Relaxed point defects in ZnMg4O5 (Cmcm)

Each is one defect in a periodic cell, named by the atoms that it adds and removes. Nearby atoms may have rearranged, and its site needn't be the most stable one. Unless it was free, the lattice is the bulk crystal's, which may come from another functional.

Al in place of one Mg atom (AlMg31O40Zn8, charge -1), loosely relaxed in r2SCAN:
80
Lattice="8.6978 3.0144 4.2182 -8.6978 3.0144 4.2182 0 -6.0289 8.4364" pbc="T T T"
Zn 0.009 -2.052 3.18
O -1.74 -1.047 3.179
O 1.751 -1.031 3.179
Mg -1.74 0.957 3.172
Mg 1.732 0.969 3.164
O -3.475 1.996 3.171
O 3.467 2.02 3.155
O -0.003 1.878 3.286
O 0.017 -2.011 5.307
Mg -1.705 -1.041 5.324
Mg 1.714 -1.031 5.314
O -5.215 1.013 5.277
O -1.798 0.963 5.317
O 1.812 0.957 5.319
O 5.206 1.013 5.277
Mg 6.983 1.941 5.274
Mg -6.98 1.956 5.276
Mg -3.488 2.015 5.283
Zn -0.002 1.994 5.278
Mg 3.492 2.021 5.279
O -0.006 -4.112 7.296
Mg -3.486 -2.041 7.402
Mg 3.485 -2.031 7.375
O -5.189 -0.985 7.397
O -1.799 -1.019 7.401
O 5.182 -1.004 7.412
Mg -5.226 1.003 7.394
Mg -1.775 0.997 7.406
Mg 1.793 1.023 7.381
Mg 5.231 0.994 7.395
O 0.017 1.931 7.407
O -3.522 2.032 7.383
O 3.525 2.039 7.384
Mg -3.493 4.023 7.37
Zn 0.006 3.968 7.369
Mg 3.485 4.027 7.377
O -1.75 4.982 7.369
O 1.753 5 7.373
O 1.826 -0.985 7.504
Zn -0.024 -2.048 7.668
O -1.779 -5.118 9.497
O 1.755 -5.101 9.502
Mg -3.455 -4.036 9.502
Mg 3.427 -4.027 9.498
Zn -0.03 -3.907 9.512
O -3.518 -2.03 9.505
O 3.362 -1.928 9.504
Mg -5.227 -1.008 9.502
Mg 5.215 -0.999 9.498
Mg -1.821 -0.941 9.501
O 0.088 -0.868 9.484
Al 1.829 -0.861 9.498
O -5.246 0.995 9.517
O 1.98 0.956 9.498
O 5.244 0.986 9.504
O -1.896 1.061 9.501
Zn -0.019 1.831 9.494
Mg -3.551 2.052 9.496
Mg 3.583 2.058 9.5
O 0.01 3.932 9.49
Zn -0.034 -2.071 11.326
O 1.821 -0.989 11.488
Mg 6.966 -2.054 11.612
Mg -6.98 -2.041 11.624
Mg -3.51 -2.034 11.613
Mg 3.496 -2.022 11.63
O -5.242 -1.002 11.624
O -1.808 -1.021 11.597
O 5.222 -1.032 11.594
Mg -1.764 0.993 11.592
Mg 1.778 1.02 11.616
O 0.014 1.94 11.584
O -3.506 -2.004 13.711
O 0.01 -2.01 13.688
O 3.472 -2.005 13.7
Mg -1.722 -1.041 13.67
Mg 1.715 -1.03 13.679
O -1.795 0.967 13.688
O 1.783 0.961 13.684
Zn -0.006 2.002 13.725

Al in place of one Mg atom (AlMg79O100Zn20, charge +1), relaxed in r2SCAN:
200
Lattice="8.6978 9.0433 -4.2182 -8.6978 9.0433 -4.2182 0 12.0577 8.4364" pbc="T T T"
O 0 16.089 -7.385
Mg -5.216 13.061 -5.301
Mg -1.742 13.067 -5.271
Mg 1.741 13.07 -5.27
Mg 5.217 13.055 -5.27
O -0.004 14.048 -5.27
O -3.496 14.062 -5.258
O 3.487 14.066 -5.271
Mg -3.479 16.074 -5.274
Zn 0.002 16.075 -5.272
Mg 3.484 16.07 -5.274
O -1.758 17.097 -5.276
O 1.761 17.095 -5.277
Mg -1.739 19.103 -5.275
Mg 1.743 19.098 -5.275
O 0.003 20.103 -5.306
Zn -0.016 22.109 -5.246
O -5.213 7.029 -3.166
O -1.755 7.025 -3.153
O 5.216 7.031 -3.157
Mg -6.955 8.023 -3.164
Mg -3.486 8.05 -3.163
Zn 0 8.033 -3.16
Mg 3.483 8.039 -3.166
Mg 6.961 8.032 -3.164
O -6.933 10.034 -3.166
O 0.005 10.049 -3.153
O 3.481 10.038 -3.159
O 6.944 10.048 -3.165
O -3.489 10.062 -3.163
Mg -1.733 11.038 -3.163
Mg 1.743 11.042 -3.162
Mg -5.227 11.06 -3.164
Mg 5.21 11.056 -3.163
O -1.782 13.046 -3.163
O 1.762 13.049 -3.163
O -5.352 13.138 -3.164
O 5.238 13.06 -3.164
Mg -3.49 14.087 -3.165
Zn -0.004 14.055 -3.165
Mg 3.49 14.071 -3.165
O -3.477 16.076 -3.166
O 0 16.088 -3.168
O 3.482 16.076 -3.167
Mg -1.734 17.077 -3.167
Mg 1.74 17.071 -3.169
O -1.753 19.088 -3.172
O 1.759 19.087 -3.178
Zn 0.002 20.091 -3.164
O 0.011 22.126 -3.178
O 1.76 7.001 -3.144
O -6.936 14.076 -1.179
Zn -0.013 4.016 -1.08
Mg -1.744 7.045 -1.054
Mg 1.743 7.04 -1.07
O -3.482 8.045 -1.056
Mg -3.484 10.048 -1.056
Mg 3.483 10.04 -1.052
Zn 0.01 10.057 -1.05
O -5.218 11.075 -1.072
O -1.756 11.061 -1.053
O 1.765 11.066 -1.051
O 5.216 11.052 -1.054
Mg -1.742 13.068 -1.057
Mg 1.742 13.074 -1.057
Mg 5.216 13.055 -1.057
O -3.497 14.062 -1.071
O -0.004 14.051 -1.059
O 3.487 14.069 -1.058
O 6.951 14.073 -1.068
Mg -3.479 16.074 -1.056
Zn 0.001 16.08 -1.063
Mg 3.484 16.073 -1.06
Mg 6.953 16.087 -1.056
O -5.227 17.073 -1.068
O -1.761 17.098 -1.06
O 1.761 17.098 -1.063
O 5.218 17.088 -1.058
Mg -5.214 19.084 -1.055
Mg -1.738 19.104 -1.056
Mg 1.742 19.102 -1.057
Mg 5.214 19.091 -1.056
O -3.481 20.096 -1.058
O 0.003 20.087 -1.061
O 3.481 20.103 -1.06
Mg -3.484 22.1 -1.055
O -1.756 23.119 -1.056
Mg -1.739 25.128 -1.052
O 0.003 26.108 -1.06
Zn 0.002 28.142 -1.057
O -1.745 5.029 -1.042
O 0.015 8.011 -1.018
O 3.471 8.029 -1.04
Mg -5.217 13.061 -1.028
Mg -6.954 16.082 -1.038
Zn -0.002 22.104 -1.039
Mg 3.483 22.102 -1.045
O 1.757 23.12 -1.049
Mg 1.74 25.127 -1.045
O 1.763 5.033 -0.931
O -3.482 10.054 1.05
O -5.233 13.072 1.04
Mg 3.486 14.074 1.049
O -6.937 16.044 1.037
O -3.481 16.074 1.046
O -0.001 16.092 1.048
O 6.941 16.064 1.046
Mg -1.739 17.076 1.048
Mg 1.74 17.073 1.042
Zn 0.014 1.992 1.053
O 0.15 4.145 1.054
Mg -1.72 5.024 1.054
Al 1.756 5.024 1.054
O 1.789 6.858 1.055
O -1.768 7.02 1.054
Mg -3.49 8.049 1.053
Zn -0.027 8.034 1.058
Mg 3.492 8.027 1.054
O 3.476 10.031 1.056
O 0.01 10.053 1.059
Mg -1.734 11.043 1.054
Mg 1.745 11.049 1.056
Mg -5.214 11.059 1.058
Mg 5.21 11.056 1.053
O -1.765 13.053 1.051
O 1.761 13.056 1.055
O 5.221 13.062 1.051
Mg -6.962 14.055 1.088
Mg -3.484 14.073 1.058
Zn -0.001 14.064 1.051
Mg 6.957 14.059 1.061
O 3.483 16.078 1.051
Mg -5.213 17.083 1.057
Mg 5.214 17.09 1.05
O -5.216 19.084 1.052
O -1.759 19.083 1.054
O 1.762 19.08 1.052
O 5.219 19.093 1.054
Mg -3.485 20.102 1.054
Zn 0.003 20.084 1.056
Mg 3.485 20.101 1.054
O -3.485 22.108 1.058
O 0.001 22.113 1.058
O 3.483 22.103 1.056
Mg -1.738 23.099 1.058
Mg 1.74 23.1 1.064
O -1.766 25.108 1.057
O 1.76 25.108 1.056
Zn -0.001 26.122 1.054
O 0.015 8.009 3.133
Zn -0.003 16.089 3.148
Zn 0.005 10.053 3.168
O -1.756 11.065 3.162
O 1.763 11.069 3.166
Mg -1.738 13.073 3.161
Mg 1.741 13.076 3.16
O -3.483 14.066 3.161
O 0 14.063 3.165
O 3.483 14.074 3.166
Mg -3.483 16.07 3.164
Mg 3.484 16.074 3.152
O -5.219 17.076 3.159
O -1.759 17.094 3.165
O 1.759 17.093 3.157
O 5.217 17.081 3.164
Mg -5.212 19.083 3.164
Mg -1.739 19.103 3.162
Mg 1.741 19.099 3.157
Mg 5.216 19.087 3.162
O -6.935 20.108 3.16
O -3.48 20.099 3.167
O 0.005 20.077 3.172
O 3.479 20.092 3.169
O 6.939 20.11 3.164
Mg -6.954 22.113 3.162
Mg -3.484 22.103 3.165
Zn 0.003 22.106 3.163
Mg 3.484 22.098 3.165
Mg 6.958 22.116 3.164
O -5.217 23.132 3.178
O -1.758 23.118 3.167
O 1.76 23.119 3.169
O 5.218 23.11 3.165
Mg 1.737 17.071 5.24
Zn -0.001 8.027 5.276
O 0.003 10.05 5.266
Mg -1.737 11.045 5.272
Mg 1.743 11.045 5.272
O -1.751 13.057 5.276
O 1.758 13.059 5.281
Mg -3.483 14.072 5.275
Zn 0.002 14.066 5.262
Mg 3.484 14.074 5.267
O -3.474 16.076 5.274
O 0.011 16.1 5.286
O 3.466 16.086 5.285
Mg -5.212 17.084 5.276
Mg -1.74 17.077 5.267
Mg 5.215 17.088 5.267
O 0.003 14.07 7.409

Al in place of one Mg atom (AlMg31O40Zn8, charge +1), relaxed in HSE06:
80
Lattice="8.6978 3.0144 4.2182 -8.6978 3.0144 4.2182 0 -6.0289 8.4364" pbc="T T T"
O 0.002 2.009 3.14
Zn -0.002 -2.006 3.152
O -1.758 -0.992 3.163
O 1.76 -0.993 3.158
Mg -1.743 1.017 3.16
Mg 1.74 1.012 3.154
O -3.487 2.011 3.163
O 3.475 2.026 3.151
Mg 1.736 -1.018 5.232
O 0.013 -2.001 5.278
Mg -1.736 -1.009 5.265
O -5.224 0.984 5.272
O -1.754 0.999 5.275
O 1.757 0.974 5.28
O 5.212 1.005 5.274
Mg -6.956 1.998 5.272
Mg -3.492 2.016 5.271
Zn -0.002 1.996 5.277
Mg 3.482 2.01 5.273
Mg 6.957 2.005 5.272
O 0 -4.023 7.395
Mg -3.48 -2.015 7.382
Zn -0.01 -2.013 7.355
Mg 3.48 -2.015 7.351
O -5.228 -1.012 7.374
O -1.746 -1.002 7.393
O 5.2 -1.012 7.397
Mg -5.215 0.996 7.37
Mg -1.746 1.012 7.382
Mg 1.742 1.007 7.364
Mg 5.213 1.001 7.38
O -3.487 2.011 7.38
O 0.014 1.984 7.408
O 3.466 2.003 7.392
Mg -3.487 4.018 7.38
Zn -0.001 4.021 7.394
Mg 3.484 4.009 7.393
O -1.757 5.034 7.38
O 1.76 5.035 7.387
O 1.761 -0.996 7.51
O -1.759 -5.02 9.485
O 1.764 -5.037 9.487
Mg -3.491 -4.015 9.495
Zn 0.015 -4.033 9.487
Mg 3.471 -4.015 9.489
O -3.466 -2.011 9.486
O 0.153 -1.894 9.49
O 3.34 -1.938 9.49
Mg -5.208 -1.006 9.487
Mg -1.719 -1.004 9.491
Al 1.753 -1.006 9.49
Mg 5.201 -0.987 9.489
O 1.783 0.827 9.492
O -5.239 1.004 9.497
O -1.777 0.991 9.493
O 5.226 1.004 9.492
Mg -3.496 2.016 9.484
Zn -0.027 1.994 9.491
Mg 3.495 1.993 9.491
O 0.003 4.021 9.492
O 1.762 -0.996 11.472
Mg -6.956 -2.004 11.604
Mg -3.483 -2.013 11.6
Zn -0.009 -2.012 11.627
Mg 3.48 -2.015 11.628
Mg 6.951 -2.002 11.6
O -5.219 -0.99 11.607
O -1.746 -1.004 11.588
O 5.2 -1.013 11.583
Mg -1.749 1.009 11.599
Mg 1.743 1.008 11.618
O 0.011 1.982 11.577
O -3.486 -1.997 13.705
O 0.015 -2.001 13.703
O 3.461 -2.009 13.7
Mg -1.737 -1.016 13.715
Mg 1.737 -1.019 13.747
O -1.771 0.994 13.704
O 1.759 0.974 13.699
Zn -0.006 1.994 13.702

Al in place of one Mg atom (AlMg31O40Zn8, atomic moments summing to 0.4 μB), relaxed in HSE06:
80
Lattice="8.6978 3.0144 4.2182 -8.6978 3.0144 4.2182 0 -6.0289 8.4364" pbc="T T T"
O 0.002 2.001 3.142
Zn -0.003 -2.006 3.153
O -1.766 -0.991 3.164
O 1.768 -0.991 3.157
Mg -1.745 1.016 3.16
Mg 1.742 1.011 3.154
O -3.489 2.012 3.163
O 3.477 2.027 3.152
Mg 1.737 -1.018 5.233
O 0.013 -1.994 5.278
Mg -1.737 -1.009 5.266
O -5.222 0.983 5.272
O -1.764 0.997 5.274
O 1.766 0.973 5.28
O 5.21 1.003 5.274
Mg -6.956 1.997 5.272
Mg -3.493 2.016 5.271
Zn -0.002 1.996 5.276
Mg 3.484 2.01 5.273
Mg 6.955 2.005 5.272
O -0.001 -4.03 7.395
Mg -3.481 -2.016 7.383
Zn -0.01 -2.013 7.356
Mg 3.482 -2.016 7.351
O -5.225 -1.01 7.374
O -1.754 -1 7.393
O 5.198 -1.01 7.396
Mg -5.214 0.995 7.37
Mg -1.748 1.012 7.382
Mg 1.743 1.007 7.364
Mg 5.212 1.001 7.38
O -3.489 2.013 7.381
O 0.013 1.978 7.407
O 3.468 2.006 7.391
Mg -3.489 4.017 7.379
Zn -0.002 4.021 7.393
Mg 3.484 4.009 7.392
O -1.765 5.035 7.38
O 1.768 5.036 7.387
O 1.77 -0.995 7.509
O -1.769 -5.025 9.486
O 1.772 -5.04 9.487
Mg -3.492 -4.013 9.495
Zn 0.014 -4.032 9.487
Mg 3.473 -4.014 9.489
O -3.468 -2.011 9.487
O 0.153 -1.883 9.49
O 3.345 -1.942 9.489
Mg -5.206 -1.006 9.487
Mg -1.719 -1.004 9.491
Al 1.758 -1.005 9.49
Mg 5.199 -0.987 9.49
O 1.797 0.828 9.492
O -5.237 1.003 9.497
O -1.786 0.991 9.493
O 5.224 1.003 9.492
Mg -3.498 2.017 9.484
Zn -0.027 1.993 9.491
Mg 3.496 1.994 9.491
O 0.001 4.028 9.492
O 1.771 -0.995 11.472
Mg -6.955 -2.004 11.604
Mg -3.485 -2.014 11.599
Zn -0.009 -2.012 11.625
Mg 3.482 -2.016 11.628
Mg 6.95 -2.003 11.6
O -5.217 -0.989 11.607
O -1.755 -1.002 11.589
O 5.198 -1.01 11.585
Mg -1.751 1.008 11.599
Mg 1.745 1.007 11.618
O 0.01 1.976 11.577
O -3.488 -2 13.705
O 0.014 -1.994 13.703
O 3.463 -2.01 13.699
Mg -1.74 -1.015 13.714
Mg 1.738 -1.018 13.747
O -1.781 0.993 13.704
O 1.769 0.973 13.699
Zn -0.007 1.993 13.702

Al in place of one Mg atom (AlMg31O40Zn8, charge -1), relaxed in HSE06:
80
Lattice="8.6978 3.0144 4.2182 -8.6978 3.0144 4.2182 0 -6.0289 8.4364" pbc="T T T"
Zn 0.007 -2.05 3.18
O -1.744 -1.045 3.182
O 1.755 -1.031 3.181
Mg -1.74 0.963 3.169
Mg 1.732 0.972 3.162
O -3.477 1.998 3.173
O 3.469 2.021 3.156
O -0.002 1.884 3.282
O 0.016 -2.01 5.31
Mg -1.707 -1.039 5.324
Mg 1.716 -1.032 5.312
O -5.218 1.008 5.276
O -1.801 0.966 5.315
O 1.814 0.956 5.316
O 5.209 1.008 5.275
Mg 6.982 1.939 5.275
Mg -6.979 1.956 5.277
Mg -3.493 2.016 5.282
Zn -0.002 1.989 5.276
Mg 3.497 2.018 5.278
O -0.007 -4.116 7.297
Mg -3.487 -2.04 7.403
Mg 3.486 -2.029 7.377
O -5.192 -0.982 7.397
O -1.802 -1.015 7.398
O 5.185 -1.001 7.412
Mg -5.221 1.005 7.393
Mg -1.771 0.997 7.404
Mg 1.792 1.019 7.379
Mg 5.226 0.997 7.394
O 0.02 1.936 7.408
O -3.516 2.032 7.383
O 3.52 2.04 7.384
Mg -3.496 4.023 7.369
Zn 0.005 3.976 7.372
Mg 3.489 4.028 7.376
O -1.754 4.983 7.369
O 1.758 5 7.374
O 1.826 -0.985 7.5
Zn -0.026 -2.043 7.662
O -1.784 -5.128 9.497
O 1.757 -5.108 9.501
Mg -3.449 -4.033 9.502
Mg 3.421 -4.023 9.498
Zn -0.031 -3.923 9.511
O -3.522 -2.028 9.504
O 3.364 -1.924 9.503
Mg -5.226 -1.009 9.502
Mg 5.212 -0.999 9.499
Mg -1.821 -0.945 9.503
O 0.087 -0.884 9.486
Al 1.825 -0.867 9.5
O -5.247 0.993 9.515
O 1.977 0.952 9.497
O 5.247 0.986 9.503
O -1.891 1.061 9.5
Zn -0.015 1.834 9.495
Mg -3.551 2.048 9.495
Mg 3.584 2.052 9.5
O 0.011 3.935 9.492
Zn -0.03 -2.058 11.333
O 1.826 -0.983 11.495
Mg 6.964 -2.052 11.614
Mg -6.979 -2.039 11.624
Mg -3.509 -2.031 11.61
Mg 3.496 -2.021 11.628
O -5.242 -1.001 11.625
O -1.81 -1.016 11.604
O 5.221 -1.031 11.594
Mg -1.764 0.994 11.595
Mg 1.778 1.019 11.617
O 0.015 1.94 11.582
O -3.51 -2.003 13.711
O 0.012 -2.01 13.685
O 3.475 -2.008 13.699
Mg -1.725 -1.043 13.673
Mg 1.72 -1.032 13.683
O -1.8 0.965 13.689
O 1.785 0.96 13.684
Zn -0.009 1.996 13.724
